Relaxed structures: I41/amd Sn(100) on P-4m2 InGaAs2(100) [zincblende (110)]

4 cells of Sn(100) on 3 of InGaAs2(100), with [010] along [001]; the film is strained by +1.6% and −2.8% in the plane and +0.2% along its normal. The learned potential PET-MAD placed the film on the substrate, for up to three pairs of terminations. DFT then relaxed up to 6 Å on each side of the interface, with the rest of the substrate held and the rest of the film rigid, and the same atoms of each slab alone.

The strained slab of I41/amd Sn(100) alone (Sn32), relaxed in r2SCAN+rVV10:
32
Lattice="0 5.929 0 -12.3861 0 0 0 0 21.6" pbc="T T F"
Sn -10.34 0.802 6.549
Sn -7.241 0.802 6.55
Sn -4.146 0.803 6.545
Sn -1.052 0.801 6.547
Sn -10.312 3.767 6.547
Sn -7.216 3.767 6.549
Sn -4.117 3.768 6.559
Sn -1.021 3.766 6.555
Sn -11.782 0.793 9.303
Sn -8.685 0.793 9.301
Sn -5.587 0.792 9.299
Sn -2.492 0.792 9.297
Sn -11.936 3.757 9.303
Sn -8.842 3.756 9.299
Sn -5.746 3.755 9.304
Sn -2.646 3.756 9.311
Sn -10.496 0.789 12.277
Sn -7.399 0.789 12.277
Sn -4.303 0.789 12.277
Sn -1.206 0.789 12.277
Sn -10.117 3.758 12.277
Sn -7.021 3.758 12.277
Sn -3.924 3.758 12.277
Sn -0.828 3.758 12.277
Sn -11.813 0.797 15.049
Sn -8.717 0.797 15.049
Sn -5.62 0.797 15.049
Sn -2.524 0.797 15.049
Sn -11.928 3.765 15.055
Sn -8.832 3.765 15.055
Sn -5.735 3.765 15.055
Sn -2.639 3.765 15.055

The interface (As36Ga18In18Sn32), relaxed in r2SCAN+rVV10:
104
Lattice="0 5.929 0 -12.3861 0 0 0 0 48" pbc="T T F"
As -10.328 4.101 6.906
As -6.199 4.101 6.906
As -2.07 4.101 6.906
In -8.263 5.509 7.544
In -4.135 5.509 7.544
In -0.006 5.509 7.544
Ga -10.32 2.978 9.106
Ga -6.192 2.978 9.106
Ga -2.063 2.978 9.106
As -8.257 1.605 9.153
As -4.128 1.605 9.153
As 0 1.605 9.153
As -10.321 4.307 11.222
As -6.193 4.307 11.222
As -2.064 4.307 11.222
In -8.256 5.923 11.245
In -4.128 5.923 11.245
In 0.001 5.923 11.245
As -8.257 1.602 13.294
As -4.129 1.602 13.294
As 0 1.602 13.294
Ga -10.322 2.965 13.294
Ga -6.193 2.965 13.294
Ga -2.064 2.965 13.294
In -8.257 0 15.358
In -4.129 0 15.358
In 0 0 15.358
As -10.322 4.327 15.358
As -6.193 4.327 15.358
As -2.064 4.327 15.358
As -8.257 1.602 17.423
As -4.129 1.602 17.423
As 0 1.602 17.423
Ga -10.322 2.965 17.423
Ga -6.193 2.965 17.423
Ga -2.064 2.965 17.423
In -8.257 0 19.487
In -4.129 0 19.487
In 0 0 19.487
As -10.322 4.327 19.487
As -6.193 4.327 19.487
As -2.064 4.327 19.487
As -8.257 1.602 21.551
As -4.129 1.602 21.551
As 0 1.602 21.551
Ga -10.322 2.965 21.551
Ga -6.193 2.965 21.551
Ga -2.064 2.965 21.551
In -8.257 0 23.616
In -4.129 0 23.616
In 0 0 23.616
As -10.322 4.327 23.616
As -6.193 4.327 23.616
As -2.064 4.327 23.616
Ga -10.31 2.922 25.631
As -8.236 1.585 25.702
As -4.144 1.573 25.72
As -0.011 1.612 25.671
Ga -6.18 2.969 25.684
Ga -2.095 2.953 25.661
As -10.322 4.317 27.639
As -2.089 4.376 27.675
In -12.377 5.889 27.69
As -6.181 4.303 27.779
In -8.253 5.881 27.76
In -4.15 0.043 27.87
Ga -10.328 2.918 29.624
Ga -1.956 3.035 29.705
As -12.366 1.535 29.758
As -8.336 1.476 29.873
As -4.079 1.711 29.926
Ga -6.304 2.969 29.869
Sn -10.07 3.988 32.19
Sn -0.877 4 32.157
Sn -6.942 4.031 32.324
Sn -9.5 0.964 32.383
Sn -3.406 0.959 32.447
Sn -0.321 0.984 32.404
Sn -3.891 3.953 32.767
Sn -6.443 1.008 32.899
Sn -10.942 3.976 35.071
Sn -1.692 4.002 35.112
Sn -11.397 1.007 35.385
Sn -8.304 0.978 35.362
Sn -7.888 3.944 35.365
Sn -2.065 1.034 35.541
Sn -5.119 1.012 35.562
Sn -4.831 3.979 35.564
Sn -9.462 1.01 38.344
Sn -6.366 1.01 38.344
Sn -3.269 1.01 38.344
Sn -0.172 1.01 38.344
Sn -9.841 3.971 38.344
Sn -6.744 3.971 38.344
Sn -3.647 3.971 38.344
Sn -0.551 3.971 38.344
Sn -11.273 1.018 41.123
Sn -8.176 1.018 41.123
Sn -5.08 1.018 41.123
Sn -1.983 1.018 41.123
Sn -11.158 3.979 41.117
Sn -8.062 3.979 41.117
Sn -4.965 3.979 41.117
Sn -1.869 3.979 41.117
